Relaxed crystal structures

CaB2C6 (Cccm), relaxed in r2SCAN+rVV10:
{"group": "Cccm", "cell": {"a": 5.185, "b": 8.956, "c": 8.855}, "sites": [["Ca", "4e", 0.25, 0.25, 0], ["B", "8h", 0, 0.3346, 0.25], ["C", "8h", 0, 0.1612, 0.25], ["C", "16m", 0.2417, 0.0803, 0.2518]]}
